Relaxed surfaces of Ca2LaGeS4Cl3 (Cmc21)

Miller indices refer to the conventional cell with roughly a = 9.6 Å, b = 17.2 Å, c = 6.4 Å. A slab's termination, or an adsorbate's site, needn't be the most stable one. Unless it was free, the lattice is the bulk crystal's, which may come from another functional.

A (110) slab (8 Ca, 12 Cl, 4 Ge, 4 La and 16 S atoms), relaxed in r2SCAN:
44
Lattice="6.3564 0 0 0 9.8935 0 0 0 30.5631" pbc="T T F"
Cl 5.532 8.379 7.835
S 1.635 1.598 7.924
Cl 5.689 4.713 8.049
Cl 2.392 6.563 8.65
Ca 3.246 9.231 8.832
La 3.216 3.833 8.917
S 4.691 1.553 9.768
Ge 0.56 1.484 9.85
Ca 6.26 6.781 9.853
S 1.278 9.538 10.842
S 1.397 3.177 11.054
S 4.581 4.829 11.421
S 4.437 8.326 11.456
Ca 3.199 1.221 12.266
S 1.399 6.44 12.4
Ge 3.611 6.542 12.469
Cl 5.691 1.442 13.314
Ca 0.001 8.65 13.535
La 0.061 4.235 13.705
Cl 2.671 3.181 14.291
Cl 2.522 9.385 14.308
S 4.576 6.476 14.473
S 1.398 5.971 16.09
Cl 5.701 3.062 16.255
Cl 5.849 9.266 16.272
La 3.239 8.212 16.858
Ca 3.179 3.797 17.028
Cl 2.513 1.112 17.249
Ge 0.432 5.905 18.094
S 4.577 6.007 18.163
Ca 0.021 1.333 18.297
S 1.259 4.121 19.107
S 1.403 7.618 19.142
S 4.575 9.27 19.509
S 4.456 2.909 19.721
Ge 3.738 1.069 20.713
Ca 3.082 5.666 20.71
S 1.513 1.001 20.795
La 0.038 8.614 21.646
Ca 0.068 3.216 21.731
Cl 5.57 5.884 21.913
Cl 2.511 7.734 22.514
S 4.813 0.955 22.639
Cl 2.354 4.068 22.728

A (010) slab (8 Ca, 12 Cl, 4 Ge, 4 La and 16 S atoms), relaxed in r2SCAN:
44
Lattice="6.3564 0 0 0 9.4027 0 0 0 31.6678" pbc="T T F"
S 4.762 0 8.014
Cl 2.446 2.973 8.295
Cl 2.446 6.43 8.295
Ca 0.045 2.081 9.017
Cl 5.641 4.701 8.969
Ca 0.045 7.322 9.017
Ge 3.766 0 9.964
S 1.53 0 10.057
La 3.139 4.701 10.391
S 4.546 1.754 11.106
S 4.546 7.649 11.106
S 1.335 2.959 12.01
S 1.335 6.444 12.01
La 0.057 0 12.574
S 4.561 4.701 12.965
Ge 0.42 4.701 13.061
Cl 2.636 0 13.755
Ca 3.169 2.687 14.36
Ca 3.169 6.715 14.36
Cl 5.697 1.709 14.777
Cl 5.697 7.693 14.777
S 1.285 4.701 15.092
S 4.463 4.701 16.575
Cl 2.519 1.709 16.891
Cl 2.519 7.693 16.891
Ca 6.348 2.687 17.308
Ca 6.348 6.715 17.308
Cl 5.814 0 17.913
Ge 3.598 4.701 18.607
S 1.383 4.701 18.703
La 3.235 0 19.094
S 4.513 2.959 19.658
S 4.513 6.444 19.658
S 1.368 1.754 20.562
S 1.368 7.649 20.562
La 6.317 4.701 21.277
S 4.708 0 21.611
Ge 0.588 0 21.704
Ca 3.223 2.081 22.651
Cl 2.463 4.701 22.699
Ca 3.223 7.322 22.651
Cl 5.624 2.973 23.373
Cl 5.624 6.43 23.373
S 1.584 0 23.654

A (130) slab (12 Ca, 18 Cl, 6 Ge, 6 La and 24 S atoms), relaxed in r2SCAN:
66
Lattice="6.3564 0 0 0 16.5741 0 0 0 31.7541" pbc="T T F"
Cl 5.585 10.843 7.708
Cl 2.331 12.693 7.661
Ca 6.348 13.167 8.903
La 3.181 10.433 9.041
S 4.76 15.509 9.2
S 1.61 8 9.307
Cl 5.542 5.264 10.84
S 4.681 8.876 10.911
S 4.542 12.426 10.934
S 1.517 14.454 10.878
Ge 3.752 14.528 10.876
Ge 0.544 8.872 11.032
Cl 2.496 1.313 11.083
Ca 0.047 0.227 11.16
S 1.345 10.964 11.188
Ca 3.242 6.501 11.259
Cl 2.45 4.287 12.681
Cl 5.784 2.288 12.826
S 1.282 7.82 12.823
S 4.553 15.397 12.766
La 0.095 13.156 13.109
Ca 3.224 9.876 13.243
Ca 6.276 5.028 13.417
La 3.147 1.701 13.804
S 4.433 7.114 14.005
Cl 5.711 10.553 14.086
Cl 2.665 12.521 14.114
S 1.354 15.922 14.227
S 4.549 3.996 15.637
Ge 3.592 5.994 15.727
Ca 0.011 8.374 15.686
S 1.377 5.907 15.772
Cl 2.525 9.432 15.888
Cl 5.703 13.429 15.866
Ge 0.414 0.293 16.028
S 4.555 0.38 15.982
S 1.371 2.291 16.117
Ca 3.189 14.487 16.068
S 4.532 6.939 17.527
Cl 5.843 10.34 17.64
Cl 2.533 12.308 17.669
S 1.254 15.747 17.749
La 6.325 4.586 17.95
Ca 3.098 1.259 18.337
Ca 0.045 12.985 18.511
La 3.273 9.705 18.645
Cl 2.606 3.999 18.928
S 4.46 15.041 18.931
S 1.375 7.464 18.988
Cl 5.628 2 19.073
Ca 0.064 16.36 20.495
Ca 3.225 6.06 20.595
S 4.524 11.897 20.566
Cl 5.674 4.974 20.671
Ge 3.722 13.989 20.722
S 1.364 10.435 20.82
S 1.502 13.985 20.843
Cl 2.364 1.023 20.914
Ge 0.573 8.333 20.878
S 4.695 8.407 20.877
S 4.788 14.861 22.447
S 1.582 7.353 22.554
La 0.003 12.429 22.713
Ca 3.17 9.694 22.851
Cl 2.407 12.019 24.046
Cl 5.51 10.168 24.093

A (100) slab (12 Ca, 18 Cl, 6 Ge, 6 La and 24 S atoms), relaxed in r2SCAN:
66
Lattice="6.3564 0 0 0 17.4102 0 0 0 31.0747" pbc="T T F"
Cl 2.357 7.742 7.585
Cl 5.535 9.669 7.585
Ca 0.04 7.478 8.823
Ca 3.218 9.932 8.823
S 4.81 4.953 9.184
S 1.631 12.457 9.184
S 1.514 5.875 10.744
S 4.693 11.535 10.744
Cl 2.498 2.198 10.831
Ge 3.737 5.953 10.83
Ge 0.559 11.457 10.83
Cl 5.676 15.212 10.831
S 4.477 8.035 10.868
S 1.299 9.375 10.868
La 0.045 3.485 11.103
La 3.223 13.925 11.103
Cl 5.58 1.041 12.356
Cl 2.401 16.369 12.356
S 4.564 5.014 12.697
S 1.386 12.396 12.697
Ca 0.051 7.327 12.813
Ca 3.229 10.083 12.813
Ca 3.086 1.447 13.458
Ca 6.264 15.963 13.458
S 1.377 3.795 13.818
S 4.556 13.615 13.818
Cl 2.532 7.627 13.864
Cl 5.71 9.783 13.864
S 1.235 0.71 15.537
Ge 0.412 2.754 15.537
S 4.552 2.806 15.537
La 3.259 5.403 15.537
Cl 5.871 6.581 15.537
Cl 2.693 10.829 15.537
La 0.081 12.007 15.537
S 1.374 14.604 15.537
Ge 3.59 14.656 15.537
S 4.413 16.7 15.537
Cl 2.532 7.627 17.211
Cl 5.71 9.783 17.211
S 1.377 3.795 17.256
S 4.556 13.615 17.256
Ca 3.086 1.447 17.616
Ca 6.264 15.963 17.616
Ca 0.051 7.327 18.261
Ca 3.229 10.083 18.261
S 4.564 5.014 18.377
S 1.386 12.396 18.377
Cl 5.58 1.041 18.719
Cl 2.401 16.369 18.719
La 0.045 3.485 19.972
La 3.223 13.925 19.972
Cl 2.498 2.198 20.244
Ge 3.737 5.953 20.244
S 4.477 8.035 20.207
S 1.299 9.375 20.207
Ge 0.559 11.457 20.244
Cl 5.676 15.212 20.244
S 1.514 5.875 20.331
S 4.693 11.535 20.331
S 4.81 4.953 21.89
S 1.631 12.457 21.89
Ca 0.04 7.478 22.252
Ca 3.218 9.932 22.252
Cl 2.357 7.742 23.489
Cl 5.535 9.669 23.489
